Relaxed structures from a DFT study of these cases:
- tetrakis(ethylmethylamido)hafnium adsorbed on a full inhibitor layer of butanal (bound by butanal → C4H7O* + ½ H2; 4.0 per nm²) on bare W(110)
- the reaction Hf(NEtMe)4 → C12H31HfN4* + H* (by C-H scission; Hf(NEtMe)4 = tetrakis(ethylmethylamido)hafnium) at a full inhibitor layer of butanal (bound by butanal → C4H7O* + ½ H2; 4.0 per nm²) on bare W(110)
- the reaction [C4H7O]* + Hf(NEtMe)4 → NEtMe* + [C4H7O]Hf(NEtMe)3* (Hf(NEtMe)4 = tetrakis(ethylmethylamido)hafnium) at a full inhibitor layer of butanal (bound by butanal → C4H7O* + ½ H2; 4.0 per nm²) on bare W(110)
- the reaction Hf(NEtMe)4 → Hf(NEtMe)3* + NEtMe* (Hf(NEtMe)4 = tetrakis(ethylmethylamido)hafnium) at a full inhibitor layer of butanal (bound by butanal → C4H7O* + ½ H2; 4.0 per nm²) on bare W(110)
- tetrakis(ethylmethylamido)hafnium adsorbed on a full inhibitor layer of butanal (bound by butanal → C4H7O* + ½ H2; 4.0 per nm²), less one molecule per cell, on bare W(110)
- the reaction Hf(NEtMe)4 → C12H31HfN4* + H* (by C-H scission; Hf(NEtMe)4 = tetrakis(ethylmethylamido)hafnium) at a full inhibitor layer of butanal (bound by butanal → C4H7O* + ½ H2; 4.0 per nm²), less one molecule per cell, on bare W(110)
- the reaction [C4H7O]* + Hf(NEtMe)4 → NEtMe* + [C4H7O]Hf(NEtMe)3* (Hf(NEtMe)4 = tetrakis(ethylmethylamido)hafnium) at a full inhibitor layer of butanal (bound by butanal → C4H7O* + ½ H2; 4.0 per nm²), less one molecule per cell, on bare W(110)
- the reaction Hf(NEtMe)4 → Hf(NEtMe)3* + NEtMe* (Hf(NEtMe)4 = tetrakis(ethylmethylamido)hafnium) at a full inhibitor layer of butanal (bound by butanal → C4H7O* + ½ H2; 4.0 per nm²), less one molecule per cell, on bare W(110)

They can include metastable forms and reference structures, such as a clean host or a free molecule. Learned potentials proposed many of the starting structures, and made any amorphous part.

A slab (C32H67HfN4O5W84), relaxed in r2SCAN+rVV10 with the first 42 atoms held:
193
Lattice="12.9382 0 0 -5.9863 11.47 0 0 0 30" pbc="T T F"
W 3.862 0.273 6
W 11.586 0.819 6
W 6.373 1.365 6
W 1.159 1.912 6
W 8.883 2.458 6
W 3.669 3.004 6
W -1.545 3.55 6
W 6.179 4.096 6
W 0.965 4.643 6
W 8.69 5.189 6
W 3.476 5.735 6
W -1.738 6.281 6
W 5.986 6.827 6
W 0.772 7.374 6
W 8.497 7.92 6
W 3.283 8.466 6
W -1.931 9.012 6
W 5.793 9.558 6
W 0.579 10.104 6
W -4.635 10.651 6
W 3.09 11.197 6
W 0 0 8.235
W 7.724 0.546 8.235
W 2.51 1.092 8.235
W 10.235 1.639 8.235
W 5.021 2.185 8.235
W -0.193 2.731 8.235
W 7.531 3.277 8.235
W 2.317 3.823 8.235
W 10.042 4.37 8.235
W 4.828 4.916 8.235
W -0.386 5.462 8.235
W 7.338 6.008 8.235
W 2.124 6.554 8.235
W -3.09 7.101 8.235
W 4.635 7.647 8.235
W -0.579 8.193 8.235
W 7.145 8.739 8.235
W 1.931 9.285 8.235
W -3.283 9.832 8.235
W 4.441 10.378 8.235
W -0.772 10.924 8.235
W 6.378 1.351 10.411
W 8.698 5.179 10.419
W -1.956 9.01 10.445
W 3.087 11.201 10.45
W 3.865 0.271 10.475
W 11.602 0.821 10.484
W 1.173 1.91 10.466
W 8.881 2.463 10.48
W 3.663 3.015 10.496
W -1.544 3.555 10.456
W 6.183 4.085 10.491
W 0.957 4.648 10.476
W 3.483 5.726 10.491
W -1.751 6.285 10.481
W 5.962 6.814 10.501
W 0.757 7.378 10.456
W 8.487 7.897 10.49
W 3.277 8.466 10.475
W 5.795 9.54 10.476
W 0.569 10.108 10.475
W -4.644 10.653 10.483
W 10.25 1.631 12.559
W 5.019 2.149 12.635
W 7.538 3.248 12.577
W 2.285 3.831 12.64
W -0.396 5.438 12.568
W 7.319 5.946 12.632
W -3.1 7.099 12.633
W 1.929 9.278 12.564
W -3.296 9.826 12.629
W -0.789 10.893 12.571
W -5.975 11.46 12.631
W 2.534 1.062 12.693
W 4.606 7.642 12.68
W 7.064 8.77 12.708
W 4.414 10.393 12.741
W 7.699 0.531 12.769
W -0.172 2.711 12.802
W 10.024 4.365 12.776
W 4.808 4.886 12.818
W 2.119 6.586 12.767
W -0.61 8.172 12.792
H -4.031 8.508 13.732
C 9.481 0.432 14.434
O 3.493 4.182 14.384
O 5.996 7.997 14.378
C -1.155 4.225 14.473
C 1.175 8.076 14.458
H 10.013 1.421 14.629
C 3.935 1.761 14.585
C 4.376 3.143 14.643
C 6.884 6.947 14.637
O 8.126 0.56 14.706
H 2.807 1.681 14.709
O 10.419 4.338 14.723
H -0.619 5.201 14.695
C 6.358 5.591 14.669
O -0.182 8.21 14.729
H 1.713 9.05 14.675
H 5.269 5.63 14.897
C 1.91 6.893 14.949
C 4.245 10.735 14.927
C -0.439 3.038 14.978
H 7.077 3.593 15.152
H 12.152 0.196 15.259
H 1.199 6.16 15.344
H -1.966 7.071 15.309
H -1.47 11.285 15.3
H -1.162 2.337 15.4
H 5.074 3.395 15.434
H 7.65 7.225 15.363
H -2.346 9.18 15.394
H 3.571 10.026 15.414
H 5.75 1.042 15.469
H 1.437 3.955 15.53
H 8.191 4.881 15.515
C 4.675 0.866 15.577
C 7.13 4.619 15.555
H 3.73 7.87 15.577
H -4.842 9.514 15.846
H -3.918 10.993 15.843
C 5.472 10.985 15.78
H 6.001 10.035 15.881
C 0.703 3.262 15.95
C 3.01 7.139 15.964
H 1.233 2.311 16.087
H 3.567 6.206 16.108
C -2.561 6.9 16.206
C -2.776 9.251 16.398
C -4.061 10.055 16.382
H -2.751 5.875 16.512
N -3.031 7.889 16.901
C 4.269 1.111 17.031
C 6.646 4.63 17.004
H -2.025 9.721 17.042
H 10.605 1.042 17.075
H 5.565 4.477 17.071
C 11.127 0.084 17.16
H 3.212 0.895 17.202
H -0.277 4.743 17.205
H 1.902 8.557 17.184
H 4.439 2.154 17.31
C 0.233 3.779 17.31
C 2.448 7.616 17.305
H -4.405 10.29 17.395
H 6.863 5.596 17.465
H 7.131 3.847 17.594
H 5.63 7.694 17.604
H 4.861 0.489 17.708
H 1.748 6.878 17.71
H 4.484 10.873 17.711
H 12.03 0.248 17.759
H -0.469 3.078 17.773
H 6.797 9.001 17.782
H 1.074 3.924 17.996
H 3.236 7.778 18.047
C 6.216 8.261 18.342
H 8.939 5.042 18.43
H 10.592 4.476 18.655
Hf -3.868 7.699 18.928
H 1.413 0.32 19.032
H 5.519 8.824 18.975
N 7.092 7.392 19.117
C 9.736 4.916 19.178
H 5.582 5.952 19.338
H -1.441 8.81 19.426
H -1.686 10.552 19.438
H -0.159 6.457 19.653
N -2.892 6.192 19.808
H 9.362 4.185 19.908
C 6.372 6.428 19.937
N -3.415 9.391 19.899
C -1.978 9.623 19.938
C 1.82 0.308 20.045
H 2.833 0.711 20.005
H -0.483 4.751 19.957
H 7.066 5.634 20.229
C -0.511 5.746 20.404
C -4.199 10.371 20.634
H 1.218 0.984 20.656
H 7.705 10.013 20.665
C -1.914 6.113 20.878
H 5.042 7.827 20.945
H -1.6 9.654 20.97
H 0.189 5.754 21.241
C 5.76 7.043 21.191
H -1.888 7.082 21.384
H -2.251 5.378 21.625
H -3.846 10.408 21.676
H 5.233 6.282 21.771
H 6.539 7.479 21.821

A slab (C20H35O5W84), relaxed in r2SCAN+rVV10 with the first 42 atoms held:
144
Lattice="12.9382 0 0 -5.9863 11.47 0 0 0 25" pbc="T T F"
W 3.862 0.273 6
W 11.586 0.819 6
W 6.373 1.365 6
W 1.159 1.912 6
W 8.883 2.458 6
W 3.669 3.004 6
W -1.545 3.55 6
W 6.179 4.096 6
W 0.965 4.643 6
W 8.69 5.189 6
W 3.476 5.735 6
W -1.738 6.281 6
W 5.986 6.827 6
W 0.772 7.374 6
W 8.497 7.92 6
W 3.283 8.466 6
W -1.931 9.012 6
W 5.793 9.558 6
W 0.579 10.104 6
W -4.635 10.651 6
W 3.09 11.197 6
W 0 0 8.235
W 7.724 0.546 8.235
W 2.51 1.092 8.235
W 10.235 1.639 8.235
W 5.021 2.185 8.235
W -0.193 2.731 8.235
W 7.531 3.277 8.235
W 2.317 3.823 8.235
W 10.042 4.37 8.235
W 4.828 4.916 8.235
W -0.386 5.462 8.235
W 7.338 6.008 8.235
W 2.124 6.554 8.235
W -3.09 7.101 8.235
W 4.635 7.647 8.235
W -0.579 8.193 8.235
W 7.145 8.739 8.235
W 1.931 9.285 8.235
W -3.283 9.832 8.235
W 4.441 10.378 8.235
W -0.772 10.924 8.235
W 6.375 1.349 10.414
W 8.697 5.176 10.415
W -1.952 9.015 10.445
W 3.862 0.269 10.478
W 11.602 0.823 10.483
W 1.169 1.908 10.473
W 8.879 2.463 10.477
W 3.653 3.017 10.498
W -1.541 3.556 10.455
W 6.18 4.085 10.491
W 0.961 4.647 10.478
W 3.482 5.721 10.488
W -1.75 6.292 10.483
W 5.97 6.818 10.489
W 0.758 7.381 10.458
W 8.496 7.902 10.478
W 3.272 8.462 10.476
W 5.798 9.542 10.477
W 0.563 10.109 10.485
W -4.652 10.648 10.487
W 3.082 11.202 10.451
W 10.255 1.643 12.559
W 5.054 2.156 12.612
W 7.546 3.258 12.59
W -0.375 5.452 12.563
W 7.324 5.961 12.616
W -3.093 7.125 12.599
W 1.933 9.27 12.574
W -3.311 9.805 12.611
W -0.794 10.915 12.611
W 2.51 1.057 12.672
W 2.315 3.834 12.68
W 4.599 7.633 12.661
W 7.103 8.726 12.721
W 4.41 10.396 12.709
W 6.95 11.461 12.658
W 7.711 0.525 12.776
W -0.175 2.716 12.793
W 10.028 4.364 12.768
W 4.827 4.92 12.783
W 2.112 6.575 12.779
W -0.625 8.183 12.815
C 9.537 0.421 14.433
O 3.627 3.981 14.365
C -1.144 4.27 14.448
O 5.937 8.083 14.359
C 3.921 1.549 14.53
C 1.189 8.076 14.47
H 10.041 1.431 14.618
H 2.776 1.53 14.635
C 6.385 5.692 14.645
C 6.858 7.074 14.623
O 8.182 0.508 14.702
C 4.429 2.889 14.691
O 10.436 4.422 14.696
H -0.597 5.247 14.651
O -0.174 8.215 14.72
H 1.732 9.047 14.694
H 5.286 5.701 14.845
H -1.174 11.019 14.805
C 4.354 10.754 14.899
H 12.258 0.282 15.029
C -0.431 3.091 14.964
C 1.897 6.883 14.964
H 7.104 3.734 15.248
C 4.574 0.475 15.389
H -1.15 2.398 15.403
H 1.176 6.183 15.393
H 7.608 7.374 15.353
H 3.745 10.022 15.434
H 5.127 3.105 15.493
H 1.45 4.016 15.479
H 3.776 7.798 15.494
C 7.142 4.778 15.603
H 8.202 5.046 15.58
C 5.653 11.045 15.626
H 6.227 10.12 15.695
H 5.538 0.841 15.757
C 0.72 3.333 15.925
C 3.051 7.099 15.924
H 3.578 6.147 16.048
H 1.25 2.386 16.076
H -3.239 11.067 16.139
C 3.679 0.013 16.533
C 11.441 0.169 17.02
H 10.842 1.083 16.984
C 6.613 4.863 17.033
H 5.556 4.585 17.088
H -0.261 4.845 17.142
H -1.814 10.715 17.13
H 3.429 0.855 17.184
H 2.077 8.574 17.19
C 0.251 3.888 17.27
C 2.587 7.611 17.287
H 6.7 5.883 17.414
H 12.397 0.409 17.492
H 7.173 4.204 17.699
H 1.884 6.913 17.747
H 4.927 10.928 17.661
H -0.45 3.203 17.753
H 1.093 4.046 17.948
H 3.43 7.744 17.97

A slab (C32H67HfN4O5W84), relaxed in r2SCAN+rVV10 with the first 42 atoms held:
193
Lattice="12.9382 0 0 -5.9863 11.47 0 0 0 30" pbc="T T F"
W 3.862 0.273 6
W 11.586 0.819 6
W 6.373 1.365 6
W 1.159 1.912 6
W 8.883 2.458 6
W 3.669 3.004 6
W -1.545 3.55 6
W 6.179 4.096 6
W 0.965 4.643 6
W 8.69 5.189 6
W 3.476 5.735 6
W -1.738 6.281 6
W 5.986 6.827 6
W 0.772 7.374 6
W 8.497 7.92 6
W 3.283 8.466 6
W -1.931 9.012 6
W 5.793 9.558 6
W 0.579 10.104 6
W -4.635 10.651 6
W 3.09 11.197 6
W 0 0 8.235
W 7.724 0.546 8.235
W 2.51 1.092 8.235
W 10.235 1.639 8.235
W 5.021 2.185 8.235
W -0.193 2.731 8.235
W 7.531 3.277 8.235
W 2.317 3.823 8.235
W 10.042 4.37 8.235
W 4.828 4.916 8.235
W -0.386 5.462 8.235
W 7.338 6.008 8.235
W 2.124 6.554 8.235
W -3.09 7.101 8.235
W 4.635 7.647 8.235
W -0.579 8.193 8.235
W 7.145 8.739 8.235
W 1.931 9.285 8.235
W -3.283 9.832 8.235
W 4.441 10.378 8.235
W -0.772 10.924 8.235
W 6.386 1.369 10.429
W 0.767 7.384 10.441
W -1.943 9.006 10.438
W 3.858 0.256 10.474
W 11.593 0.811 10.503
W 1.166 1.907 10.459
W 8.872 2.46 10.49
W 3.654 3.009 10.481
W -1.549 3.544 10.452
W 6.181 4.095 10.512
W 0.953 4.645 10.462
W 8.676 5.173 10.454
W 3.482 5.721 10.474
W -1.746 6.281 10.465
W 5.97 6.825 10.484
W 8.488 7.912 10.501
W 3.304 8.471 10.482
W 5.808 9.546 10.486
W 0.572 10.117 10.468
W -4.651 10.648 10.48
W 3.1 11.198 10.454
W 1.944 9.292 12.548
W 0.016 0.04 12.643
W 10.211 1.63 12.581
W 5.002 2.141 12.621
W 2.275 3.831 12.646
W -0.363 5.449 12.561
W -3.057 7.065 12.572
W 4.657 7.652 12.632
W -0.777 10.906 12.565
W 7.686 0.536 12.742
W 2.518 1.09 12.665
W 7.519 3.313 12.712
W 10.056 4.339 12.741
W 4.737 4.948 12.712
W 2.089 6.582 12.72
W -0.588 8.166 12.735
W 7.193 8.638 12.72
W -3.264 9.835 12.705
W -0.178 2.705 12.784
W 7.342 6.006 12.751
W 4.442 10.365 12.823
O 3.572 4.105 14.32
C 9.331 0.458 14.422
C -1.129 4.262 14.447
C 1.214 8.081 14.423
N -4.691 9.478 14.418
H -2.499 9.699 14.473
H 6.551 10.766 14.547
H 9.878 1.435 14.649
C 3.863 1.657 14.562
C 4.366 3.003 14.638
H 1.716 9.091 14.6
O 7.976 0.592 14.697
H 2.724 1.605 14.659
H 7.197 2.606 14.665
O 10.454 4.417 14.694
C 6.849 4.797 14.69
H -0.571 5.231 14.66
O -0.136 8.178 14.689
C 2.013 6.946 14.904
H -2.875 7.176 14.851
C -0.43 3.07 14.964
H 5.807 4.898 15.012
C 7.549 6.062 14.981
C 4.059 10.771 14.997
H 3.919 7.959 15.059
C -3.425 9.3 15.106
C -5.432 10.531 15.095
C 7.495 3.534 15.239
H 8.58 3.627 15.185
H 8.591 5.882 15.23
H -1.408 11.163 15.177
H 3.311 10.019 15.262
H -4.845 11.43 15.312
H -1.163 2.385 15.399
H 5.047 3.232 15.444
H 1.396 6.222 15.445
H 1.453 3.982 15.49
C 4.558 0.725 15.552
H 5.61 1.018 15.623
C 3.301 7.25 15.643
C -2.981 7.958 15.621
H 3.892 6.334 15.703
C 0.719 3.298 15.928
O 6.934 6.901 15.921
H -3.375 10.021 15.927
H 7.094 10.128 16.02
H 11.638 0.32 16.077
H 1.251 2.349 16.075
H -1.986 8.064 16.053
C 4.817 11.109 16.276
H -3.671 7.589 16.378
C 7.156 3.175 16.692
H 5.239 10.189 16.693
H 2.867 0.47 16.91
C 3.921 0.764 16.94
H 6.09 3.064 16.88
H 9.547 1.268 16.971
H 7.64 2.235 16.959
H 9.296 5.097 16.953
C 3.079 7.832 17.037
H 2.482 8.747 16.989
H -0.223 4.812 17.168
H 4.329 5.005 17.191
C 9.906 0.299 17.324
H 3.955 1.777 17.35
C 0.258 3.836 17.281
H 7.522 3.95 17.368
H 4.027 8.076 17.525
H 3.046 11.152 17.548
H 4.44 0.097 17.634
H -2.269 5.926 17.64
H -0.47 3.164 17.745
H 2.542 7.121 17.671
C 9.714 5.449 17.897
Hf 6.961 6.887 17.888
H -4.615 9.484 17.92
H 1.099 3.956 17.971
H 7.004 10.644 18.087
H 10.453 0.471 18.255
C 4.478 4.865 18.263
H 4.611 3.788 18.436
H 9.943 4.561 18.508
N 8.809 6.35 18.588
C 7.519 9.811 18.596
N 5.599 5.643 18.736
H 3.547 5.158 18.77
N 6.608 8.692 18.791
H -2.505 8.487 19.149
H 4.941 9.889 19.322
H -1.495 7.055 19.375
H -4.032 11.115 19.613
H 4.804 8.17 19.715
C 5.5 9.009 19.674
C -2.334 7.617 19.788
C 9.34 6.765 19.879
C -4.785 10.366 19.87
H 7.529 4.048 19.955
H 5.961 3.246 20.129
C 5.879 5.423 20.153
H 8.567 7.333 20.406
H -4.301 9.579 20.449
C 6.562 4.094 20.461
H 9.551 5.875 20.496
H 6.522 6.237 20.519
H -5.527 10.852 20.505
H 4.943 5.512 20.727
H 5.827 9.218 20.701
H -2.038 7.971 20.778
H 6.728 3.984 21.535
